Relaxed surfaces of AgBi11Ta4O28 (P1)

Miller indices refer to the conventional cell with roughly a = 7.9 Å, b = 10.9 Å, c = 7.6 Å, alpha = 90.0°, beta = 90.1°, gamma = 89.9°. A slab's termination, or an adsorbate's site, needn't be the most stable one. Unless it was free, the lattice is the bulk crystal's, which may come from another functional.

A (001) slab (2 Ag, 22 Bi, 56 O and 8 Ta atoms), relaxed in r2SCAN with the first 40 atoms held:
88
Lattice="7.9708 0 0 -0.0688 10.7798 0 0 0 28.8206" pbc="T T F"
O 0.038 4.698 11.507
O 4.059 6.816 11.453
O 4.053 10.099 11.498
Bi 6.214 2.572 11.574
Bi 6.009 8.126 11.608
Bi 1.972 2.583 11.705
Bi 2.085 8.195 11.669
O 3.991 3.808 11.828
O 0.041 1.33 12
O 0.052 9.261 12.002
O 2.664 1.186 13.142
O 5.438 1.263 13.08
O 1.47 6.606 13.06
O 6.52 6.577 13.065
Bi 4.389 5.212 13.369
Ta 0.099 5.312 13.407
Ag -0.056 10.66 13.495
Ta 4.05 10.667 13.452
O 6.359 4.067 13.684
O 2.668 9.187 13.68
O 1.257 3.781 13.762
O 5.379 9.223 13.755
O 3.892 3.712 15.058
O -0.022 9.3 15.086
O 7.77 1.156 15.154
O 4.131 0.438 15.32
Bi 2.116 2.517 15.332
Bi 5.848 2.564 15.267
O 0.067 5.821 15.289
Bi 6.084 7.859 15.3
Bi 1.984 7.951 15.324
O 3.985 6.927 15.682
O 6.662 3.954 16.814
O 2.657 9.395 16.825
O 5.693 9.443 16.807
O 1.596 3.991 16.854
Bi 7.566 10.628 16.917
Ta 0.045 5.243 17.226
Bi 3.612 5.446 17.333
Ta 4.005 10.677 17.254
O 4.105 0.634 7.799
O 0.025 5.993 7.773
Bi 5.824 2.293 7.889
Bi 1.916 7.634 7.893
Bi 2.265 2.21 8.004
Bi 6.255 7.571 7.967
O 7.962 1.243 8.133
O 4.022 3.423 8.243
O 4.145 6.752 8.208
O 0.155 8.842 8.252
O 2.77 9.208 9.148
O 1.505 3.909 9.227
O 6.626 3.896 9.193
O 5.652 9.454 9.201
Ta 0.035 5.129 9.502
Ta 4.02 10.556 9.518
Bi 7.711 10.54 9.559
Bi 3.712 5.33 9.718
O 5.642 1.242 9.848
O 1.703 6.539 9.755
O 2.614 1.2 9.907
O 6.696 6.725 9.909
O 5.797 1.075 17.532
O 1.713 6.44 17.61
O 3.043 1.351 17.744
O 6.897 6.72 17.687
O 0.097 4.536 19.105
O 4.073 9.972 19.125
Bi 6.165 2.604 19.255
O 4.048 6.505 19.31
Bi 6.018 7.905 19.327
O 0.167 1.266 19.467
O 4.14 3.707 19.597
O 0.049 9.044 19.58
Bi 2.086 2.455 19.68
Bi 1.988 7.999 19.67
Ag 7.074 10.624 20.463
O 6.401 6.381 20.732
O 5.647 1.137 20.786
Ta 0.071 5.003 20.903
O 1.169 6.551 20.939
Ta 4.066 10.409 20.928
O 2.958 1.104 21.022
Bi 4.56 5.192 21.075
O 6.414 3.98 21.327
O 1.33 3.762 21.418
O 2.944 9.02 21.417
O 5.734 9.441 21.379

A (010) slab (1 Ag, 11 Bi, 28 O and 4 Ta atoms), relaxed in r2SCAN with the first 18 atoms held:
44
Lattice="7.6083 0 0 0.019 7.9708 0 0 0 27.9921" pbc="T T F"
O 1.907 4.039 11.739
O 4.085 5.704 12.406
O 7.33 2.578 12.474
O 1.746 7.679 12.456
O 7.274 5.352 12.55
O 6.2 7.928 12.611
O 4.217 2.884 12.69
Bi 1.902 2.025 13.818
Bi 5.883 1.889 13.862
Bi 1.846 5.756 13.864
Bi 5.762 6.132 13.85
O 1.626 3.802 15.011
O 0.323 1.169 15.072
O 6.003 3.908 15.088
O 3.414 1.501 15.301
O 3.387 6.567 15.264
O 0.255 6.271 15.358
O 5.687 7.927 15.977
O 1.926 4.019 7.674
Bi 1.748 5.916 8.448
Bi 1.887 2.123 8.544
O 0.344 2.601 9.812
O 0.308 5.476 9.834
O 1.635 0.046 9.873
O 3.409 2.618 9.893
O 3.301 5.676 9.92
O 5.67 4.09 10.699
Ta 7.54 4.017 11.088
Bi 3.481 7.49 11.096
Ag 0.09 0.019 11.198
Ta 3.803 3.958 11.186
Bi 4.115 3.487 16.47
Ta 7.6 0.061 16.63
Bi 7.56 4.443 16.61
Ta 3.768 7.878 16.562
O 1.849 0.015 17.041
O 4.245 1.694 17.743
O 5.664 4.079 17.828
O 7.202 1.466 17.85
O 7.182 6.448 17.855
O 4.137 6.712 18.026
Bi 5.74 1.975 19.244
Bi 5.66 6.141 19.292
O 5.729 0.089 20.062
